Relaxed structures from a DFT study of these cases:
- the reaction RuO4 → RuO3* + O* on bare Ru(0001)
- RuO4 adsorbed on bare Ru(0001)

They can include metastable forms and reference structures, such as a clean host or a free molecule. Learned potentials proposed many of the starting structures, and made any amorphous part.

A slab (O4Ru65), relaxed in r2SCAN+rVV10 with the first 32 atoms held:
69
Lattice="10.788 0 0 -5.394 9.3427 0 0 0 22.5" pbc="T T F"
Ru 0 1.557 6
Ru 2.697 1.557 6
Ru 5.394 1.557 6
Ru 8.091 1.557 6
Ru -1.348 3.893 6
Ru 1.348 3.893 6
Ru 4.045 3.893 6
Ru 6.743 3.893 6
Ru -2.697 6.228 6
Ru 0 6.228 6
Ru 2.697 6.228 6
Ru 5.394 6.228 6
Ru -4.045 8.564 6
Ru -1.348 8.564 6
Ru 1.348 8.564 6
Ru 4.045 8.564 6
Ru 1.348 0.779 8.126
Ru 4.045 0.779 8.126
Ru 6.743 0.779 8.126
Ru 9.44 0.779 8.126
Ru 0 3.114 8.126
Ru 2.697 3.114 8.126
Ru 5.394 3.114 8.126
Ru 8.091 3.114 8.126
Ru -1.348 5.45 8.126
Ru 1.348 5.45 8.126
Ru 4.045 5.45 8.126
Ru 6.743 5.45 8.126
Ru -2.697 7.786 8.126
Ru 0 7.786 8.126
Ru 2.697 7.786 8.126
Ru 5.394 7.786 8.126
Ru 2.695 1.524 10.237
Ru 1.317 3.911 10.236
Ru 4.073 3.911 10.237
Ru -0.005 1.557 10.254
Ru 5.393 1.558 10.253
Ru 8.089 1.565 10.253
Ru -1.353 3.895 10.263
Ru 6.741 3.894 10.263
Ru -2.699 6.23 10.254
Ru -0.004 6.231 10.263
Ru 2.695 6.233 10.253
Ru 5.393 6.23 10.264
Ru -4.047 8.565 10.264
Ru -1.35 8.565 10.263
Ru 1.341 8.563 10.252
Ru 4.049 8.563 10.253
Ru 2.691 3.118 12.227
Ru 1.308 0.791 12.348
Ru 4.081 0.792 12.349
Ru 6.775 0.76 12.298
Ru 9.4 0.76 12.299
Ru -0.011 3.078 12.348
Ru 5.401 3.077 12.349
Ru 8.087 3.116 12.303
Ru -1.37 5.462 12.306
Ru 1.374 5.478 12.348
Ru 4.014 5.479 12.348
Ru 6.762 5.464 12.306
Ru -2.699 7.763 12.306
Ru -0.003 7.788 12.303
Ru 2.694 7.83 12.298
Ru 5.392 7.786 12.303
O 1.322 2.325 13.833
O 4.069 2.322 13.832
O 2.693 4.701 13.833
Ru 2.697 3.115 15.006
O 2.696 3.114 16.653

A slab (O4Ru65), relaxed in r2SCAN+rVV10 with the first 32 atoms held:
69
Lattice="10.788 0 0 -5.394 9.3427 0 0 0 22.5" pbc="T T F"
Ru 0 1.557 6
Ru 2.697 1.557 6
Ru 5.394 1.557 6
Ru 8.091 1.557 6
Ru -1.348 3.893 6
Ru 1.348 3.893 6
Ru 4.045 3.893 6
Ru 6.743 3.893 6
Ru -2.697 6.228 6
Ru 0 6.228 6
Ru 2.697 6.228 6
Ru 5.394 6.228 6
Ru -4.045 8.564 6
Ru -1.348 8.564 6
Ru 1.348 8.564 6
Ru 4.045 8.564 6
Ru 1.348 0.779 8.126
Ru 4.045 0.779 8.126
Ru 6.743 0.779 8.126
Ru 9.44 0.779 8.126
Ru 0 3.114 8.126
Ru 2.697 3.114 8.126
Ru 5.394 3.114 8.126
Ru 8.091 3.114 8.126
Ru -1.348 5.45 8.126
Ru 1.348 5.45 8.126
Ru 4.045 5.45 8.126
Ru 6.743 5.45 8.126
Ru -2.697 7.786 8.126
Ru 0 7.786 8.126
Ru 2.697 7.786 8.126
Ru 5.394 7.786 8.126
Ru 5.391 1.553 10.248
Ru 4.048 3.896 10.25
Ru 2.695 6.21 10.24
Ru 5.414 6.217 10.228
Ru -4.047 8.561 10.25
Ru -1.346 8.569 10.248
Ru 1.321 8.581 10.203
Ru 4.061 8.575 10.24
Ru -0.017 1.558 10.264
Ru 2.7 1.556 10.272
Ru 8.097 1.56 10.255
Ru -1.346 3.892 10.253
Ru 1.339 3.907 10.264
Ru 6.75 3.906 10.27
Ru -2.705 6.215 10.27
Ru 0.001 6.222 10.255
Ru 1.374 0.776 12.292
Ru 4.065 0.768 12.3
Ru 6.73 0.788 12.288
Ru -0.012 3.121 12.31
Ru 2.712 3.094 12.292
Ru 5.411 3.064 12.291
Ru 8.101 3.113 12.304
Ru -1.343 5.442 12.304
Ru -2.645 7.796 12.291
Ru -0.014 7.792 12.288
Ru 2.636 7.821 12.259
Ru 9.462 0.761 12.404
Ru 1.375 5.439 12.404
Ru 3.992 5.365 12.391
Ru 6.769 5.435 12.363
Ru 5.441 7.875 12.391
O 5.297 6.285 13.683
O 2.709 5.489 13.962
O 4.692 8.924 13.961
Ru 3.546 7.295 14.421
O 2.656 7.806 15.734

A slab (O4Ru65), relaxed in r2SCAN+rVV10 with the first 32 atoms held:
69
Lattice="10.788 0 0 -5.394 9.3427 0 0 0 22.5" pbc="T T F"
Ru 0 1.557 6
Ru 2.697 1.557 6
Ru 5.394 1.557 6
Ru 8.091 1.557 6
Ru -1.348 3.893 6
Ru 1.348 3.893 6
Ru 4.045 3.893 6
Ru 6.743 3.893 6
Ru -2.697 6.228 6
Ru 0 6.228 6
Ru 2.697 6.228 6
Ru 5.394 6.228 6
Ru -4.045 8.564 6
Ru -1.348 8.564 6
Ru 1.348 8.564 6
Ru 4.045 8.564 6
Ru 1.348 0.779 8.126
Ru 4.045 0.779 8.126
Ru 6.743 0.779 8.126
Ru 9.44 0.779 8.126
Ru 0 3.114 8.126
Ru 2.697 3.114 8.126
Ru 5.394 3.114 8.126
Ru 8.091 3.114 8.126
Ru -1.348 5.45 8.126
Ru 1.348 5.45 8.126
Ru 4.045 5.45 8.126
Ru 6.743 5.45 8.126
Ru -2.697 7.786 8.126
Ru 0 7.786 8.126
Ru 2.697 7.786 8.126
Ru 5.394 7.786 8.126
Ru 4.042 3.883 10.235
Ru 6.749 3.891 10.247
Ru 2.678 6.238 10.219
Ru 5.407 6.241 10.242
Ru -4.043 8.565 10.246
Ru 0.001 1.552 10.25
Ru 2.698 1.552 10.254
Ru 5.394 1.559 10.269
Ru 8.089 1.556 10.26
Ru -1.351 3.894 10.254
Ru 1.345 3.907 10.27
Ru -2.691 6.227 10.256
Ru 0.007 6.214 10.27
Ru -1.353 8.567 10.261
Ru 1.349 8.57 10.257
Ru 4.042 8.564 10.262
Ru 6.755 0.747 12.301
Ru 1.357 0.796 12.294
Ru 4.048 0.774 12.303
Ru 9.421 0.798 12.303
Ru 2.665 3.048 12.296
Ru -0.004 3.118 12.305
Ru 5.369 3.142 12.321
Ru 8.121 3.1 12.3
Ru -1.334 5.44 12.304
Ru 4.091 5.401 12.298
Ru 6.729 5.412 12.319
Ru -2.669 7.788 12.297
Ru -0.036 7.799 12.299
Ru 2.675 7.83 12.336
Ru 1.337 5.435 12.36
Ru 5.42 7.815 12.396
O 2.836 6.261 13.729
O 5.358 4.845 13.871
O 5.323 7.622 14.285
Ru 4.402 6.182 15.027
O 4.179 6.02 16.655

A slab (O4Ru65), relaxed in r2SCAN+rVV10 with the first 32 atoms held:
69
Lattice="10.788 0 0 -5.394 9.3427 0 0 0 22.5" pbc="T T F"
Ru 0 1.557 6
Ru 2.697 1.557 6
Ru 5.394 1.557 6
Ru 8.091 1.557 6
Ru -1.348 3.893 6
Ru 1.348 3.893 6
Ru 4.045 3.893 6
Ru 6.743 3.893 6
Ru -2.697 6.228 6
Ru 0 6.228 6
Ru 2.697 6.228 6
Ru 5.394 6.228 6
Ru -4.045 8.564 6
Ru -1.348 8.564 6
Ru 1.348 8.564 6
Ru 4.045 8.564 6
Ru 1.348 0.779 8.126
Ru 4.045 0.779 8.126
Ru 6.743 0.779 8.126
Ru 9.44 0.779 8.126
Ru 0 3.114 8.126
Ru 2.697 3.114 8.126
Ru 5.394 3.114 8.126
Ru 8.091 3.114 8.126
Ru -1.348 5.45 8.126
Ru 1.348 5.45 8.126
Ru 4.045 5.45 8.126
Ru 6.743 5.45 8.126
Ru -2.697 7.786 8.126
Ru 0 7.786 8.126
Ru 2.697 7.786 8.126
Ru 5.394 7.786 8.126
Ru 5.395 1.546 10.234
Ru -0.018 1.568 10.223
Ru 2.702 1.567 10.231
Ru -0.004 6.226 10.248
Ru 5.386 6.234 10.223
Ru 8.085 1.55 10.262
Ru -1.351 3.892 10.255
Ru 1.35 3.885 10.256
Ru 4.035 3.901 10.276
Ru 6.738 3.897 10.267
Ru -2.711 6.213 10.259
Ru 2.701 6.219 10.266
Ru 4.059 8.549 10.267
Ru -4.064 8.567 10.267
Ru -1.349 8.569 10.254
Ru 1.332 8.568 10.257
Ru 4.024 0.786 12.337
Ru 6.716 0.766 12.295
Ru 9.407 0.777 12.29
Ru 5.38 3.046 12.294
Ru -0.006 3.133 12.293
Ru 2.695 3.143 12.318
Ru 8.067 3.129 12.303
Ru -1.368 5.403 12.297
Ru 1.369 5.447 12.306
Ru -2.618 7.737 12.326
Ru 0.038 7.776 12.297
Ru 2.647 7.812 12.297
Ru 1.258 0.811 12.372
Ru 3.969 5.405 12.372
Ru 6.814 5.374 12.362
Ru 5.397 7.87 12.434
O 5.39 6.155 13.49
O -4.743 9.239 14.002
O -2.504 7.762 14.257
Ru 2.562 0.231 14.459
O 3.144 1.226 15.66

A slab (O4Ru65), relaxed in r2SCAN+rVV10 with the first 32 atoms held:
69
Lattice="10.788 0 0 -5.394 9.3427 0 0 0 22.5" pbc="T T F"
Ru 0 1.557 6
Ru 2.697 1.557 6
Ru 5.394 1.557 6
Ru 8.091 1.557 6
Ru -1.348 3.893 6
Ru 1.348 3.893 6
Ru 4.045 3.893 6
Ru 6.743 3.893 6
Ru -2.697 6.228 6
Ru 0 6.228 6
Ru 2.697 6.228 6
Ru 5.394 6.228 6
Ru -4.045 8.564 6
Ru -1.348 8.564 6
Ru 1.348 8.564 6
Ru 4.045 8.564 6
Ru 1.348 0.779 8.126
Ru 4.045 0.779 8.126
Ru 6.743 0.779 8.126
Ru 9.44 0.779 8.126
Ru 0 3.114 8.126
Ru 2.697 3.114 8.126
Ru 5.394 3.114 8.126
Ru 8.091 3.114 8.126
Ru -1.348 5.45 8.126
Ru 1.348 5.45 8.126
Ru 4.045 5.45 8.126
Ru 6.743 5.45 8.126
Ru -2.697 7.786 8.126
Ru 0 7.786 8.126
Ru 2.697 7.786 8.126
Ru 5.394 7.786 8.126
Ru -0.017 1.564 10.2
Ru 5.403 1.564 10.199
Ru 2.696 1.545 10.291
Ru 8.089 1.537 10.28
Ru -1.337 3.903 10.263
Ru 1.337 3.893 10.27
Ru 4.051 3.893 10.271
Ru 6.725 3.902 10.264
Ru -2.7 6.233 10.255
Ru -0.002 6.218 10.252
Ru 2.694 6.229 10.253
Ru 5.391 6.218 10.252
Ru -4.046 8.572 10.26
Ru -1.354 8.571 10.26
Ru 1.35 8.571 10.256
Ru 4.039 8.571 10.257
Ru 8.088 3.162 12.282
Ru -1.344 5.446 12.302
Ru 6.732 5.445 12.302
Ru 1.323 5.456 12.302
Ru 4.063 5.457 12.301
Ru -0.001 7.735 12.294
Ru 5.386 7.736 12.294
Ru -2.701 7.809 12.315
Ru 2.692 7.829 12.307
Ru 1.36 0.724 12.388
Ru 4.028 0.723 12.391
Ru 6.82 0.737 12.358
Ru 9.354 0.734 12.36
Ru -0.022 3.225 12.352
Ru 2.693 3.159 12.378
Ru 5.409 3.225 12.352
O -0.089 1.608 13.489
O 5.476 1.61 13.489
O 2.693 2.899 14.364
Ru 2.691 1.106 14.468
O -2.707 9.244 15.617

A slab (O4Ru65), relaxed in r2SCAN+rVV10 with the first 32 atoms held:
69
Lattice="10.788 0 0 -5.394 9.3427 0 0 0 22.5" pbc="T T F"
Ru 0 1.557 6
Ru 2.697 1.557 6
Ru 5.394 1.557 6
Ru 8.091 1.557 6
Ru -1.348 3.893 6
Ru 1.348 3.893 6
Ru 4.045 3.893 6
Ru 6.743 3.893 6
Ru -2.697 6.228 6
Ru 0 6.228 6
Ru 2.697 6.228 6
Ru 5.394 6.228 6
Ru -4.045 8.564 6
Ru -1.348 8.564 6
Ru 1.348 8.564 6
Ru 4.045 8.564 6
Ru 1.348 0.779 8.126
Ru 4.045 0.779 8.126
Ru 6.743 0.779 8.126
Ru 9.44 0.779 8.126
Ru 0 3.114 8.126
Ru 2.697 3.114 8.126
Ru 5.394 3.114 8.126
Ru 8.091 3.114 8.126
Ru -1.348 5.45 8.126
Ru 1.348 5.45 8.126
Ru 4.045 5.45 8.126
Ru 6.743 5.45 8.126
Ru -2.697 7.786 8.126
Ru 0 7.786 8.126
Ru 2.697 7.786 8.126
Ru 5.394 7.786 8.126
Ru -0.002 1.554 10.243
Ru -4.051 8.568 10.243
Ru 4.047 8.567 10.242
Ru 2.695 1.559 10.253
Ru 5.392 1.554 10.263
Ru 8.088 1.559 10.253
Ru -1.349 3.895 10.254
Ru 1.344 3.895 10.254
Ru 4.039 3.897 10.263
Ru 6.744 3.897 10.263
Ru -2.698 6.231 10.255
Ru -0.002 6.23 10.251
Ru 2.693 6.231 10.254
Ru 5.392 6.229 10.253
Ru -1.351 8.564 10.255
Ru 1.347 8.564 10.254
Ru 1.37 0.796 12.347
Ru 4.07 0.784 12.296
Ru 6.711 0.784 12.297
Ru 9.412 0.795 12.345
Ru -0.003 3.146 12.287
Ru 2.711 3.138 12.297
Ru 5.391 3.116 12.296
Ru 8.07 3.139 12.297
Ru 4.032 5.426 12.297
Ru 6.75 5.426 12.296
Ru -1.345 5.456 12.303
Ru 1.339 5.456 12.304
Ru -2.675 7.773 12.287
Ru -0.003 7.78 12.303
Ru 2.668 7.773 12.287
Ru 5.39 7.758 12.347
O 1.423 0.83 14.286
O 9.35 0.833 14.283
O 5.389 7.697 14.286
Ru 10.78 0.006 15.107
O 10.773 0.01 16.777

A slab (O4Ru65, net moment 0.5 μB), relaxed in r2SCAN+rVV10 with the first 32 atoms held:
69
Lattice="10.788 0 0 -5.394 9.3427 0 0 0 22.5" pbc="T T F"
Ru 0 1.557 6
Ru 2.697 1.557 6
Ru 5.394 1.557 6
Ru 8.091 1.557 6
Ru -1.348 3.893 6
Ru 1.348 3.893 6
Ru 4.045 3.893 6
Ru 6.743 3.893 6
Ru -2.697 6.228 6
Ru 0 6.228 6
Ru 2.697 6.228 6
Ru 5.394 6.228 6
Ru -4.045 8.564 6
Ru -1.348 8.564 6
Ru 1.348 8.564 6
Ru 4.045 8.564 6
Ru 1.348 0.779 8.126
Ru 4.045 0.779 8.126
Ru 6.743 0.779 8.126
Ru 9.44 0.779 8.126
Ru 0 3.114 8.126
Ru 2.697 3.114 8.126
Ru 5.394 3.114 8.126
Ru 8.091 3.114 8.126
Ru -1.348 5.45 8.126
Ru 1.348 5.45 8.126
Ru 4.045 5.45 8.126
Ru 6.743 5.45 8.126
Ru -2.697 7.786 8.126
Ru 0 7.786 8.126
Ru 2.697 7.786 8.126
Ru 5.394 7.786 8.126
Ru 2.704 6.206 10.234
Ru 5.411 6.219 10.244
Ru 1.309 8.588 10.189
Ru 4.069 8.57 10.234
Ru -0.013 1.557 10.266
Ru 2.698 1.556 10.265
Ru 5.386 1.557 10.251
Ru 8.104 1.557 10.259
Ru -1.348 3.893 10.252
Ru 1.342 3.904 10.266
Ru 4.049 3.903 10.262
Ru 6.751 3.897 10.267
Ru -2.696 6.219 10.267
Ru 0.007 6.218 10.259
Ru -4.053 8.556 10.262
Ru -1.352 8.572 10.251
Ru 2.61 7.836 12.197
Ru 1.375 0.791 12.293
Ru 4.056 0.772 12.303
Ru 6.722 0.798 12.284
Ru -0.012 3.122 12.314
Ru 2.699 3.086 12.293
Ru 5.39 3.068 12.294
Ru 8.094 3.123 12.309
Ru -1.354 5.442 12.309
Ru -2.659 7.814 12.294
Ru -0.026 7.795 12.284
Ru 9.467 0.725 12.394
Ru 3.983 5.407 12.415
Ru 6.856 5.384 12.37
Ru 1.409 5.451 12.394
Ru 5.4 7.861 12.415
O 5.504 6.165 13.517
O 2.762 5.702 14.047
O 4.533 8.77 14.047
Ru 3.069 7.569 14.504
O 1.925 8.23 15.532

A slab (O4Ru65), relaxed in r2SCAN+rVV10 with the first 32 atoms held:
69
Lattice="10.788 0 0 -5.394 9.3427 0 0 0 22.5" pbc="T T F"
Ru 0 1.557 6
Ru 2.697 1.557 6
Ru 5.394 1.557 6
Ru 8.091 1.557 6
Ru -1.348 3.893 6
Ru 1.348 3.893 6
Ru 4.045 3.893 6
Ru 6.743 3.893 6
Ru -2.697 6.228 6
Ru 0 6.228 6
Ru 2.697 6.228 6
Ru 5.394 6.228 6
Ru -4.045 8.564 6
Ru -1.348 8.564 6
Ru 1.348 8.564 6
Ru 4.045 8.564 6
Ru 1.348 0.779 8.126
Ru 4.045 0.779 8.126
Ru 6.743 0.779 8.126
Ru 9.44 0.779 8.126
Ru 0 3.114 8.126
Ru 2.697 3.114 8.126
Ru 5.394 3.114 8.126
Ru 8.091 3.114 8.126
Ru -1.348 5.45 8.126
Ru 1.348 5.45 8.126
Ru 4.045 5.45 8.126
Ru 6.743 5.45 8.126
Ru -2.697 7.786 8.126
Ru 0 7.786 8.126
Ru 2.697 7.786 8.126
Ru 5.394 7.786 8.126
Ru 2.7 6.148 10.184
Ru 1.279 8.604 10.169
Ru 4.117 8.602 10.184
Ru -0.01 1.563 10.268
Ru 2.69 1.561 10.27
Ru 5.394 1.555 10.265
Ru 8.09 1.564 10.284
Ru -1.35 3.894 10.265
Ru 1.338 3.899 10.267
Ru 4.05 3.903 10.273
Ru 6.744 3.9 10.274
Ru -2.702 6.224 10.274
Ru -0.006 6.227 10.284
Ru 5.398 6.226 10.251
Ru -4.052 8.555 10.274
Ru -1.347 8.565 10.265
Ru 2.677 7.797 11.994
Ru 1.366 0.786 12.305
Ru 3.998 0.806 12.306
Ru -0.016 3.124 12.318
Ru 2.7 3.096 12.305
Ru 5.381 3.074 12.309
Ru 8.088 3.151 12.321
Ru -1.382 5.435 12.321
Ru -2.669 7.817 12.309
Ru 9.457 0.74 12.393
Ru 6.707 0.755 12.374
Ru 3.956 5.419 12.45
Ru 6.832 5.398 12.384
Ru 1.391 5.455 12.393
Ru 0.003 7.828 12.374
Ru 5.376 7.878 12.449
O 5.482 6.178 13.528
O 0.951 8.793 14.023
O 2.607 5.928 14.081
O 4.26 8.791 14.08
Ru 2.588 7.848 14.228
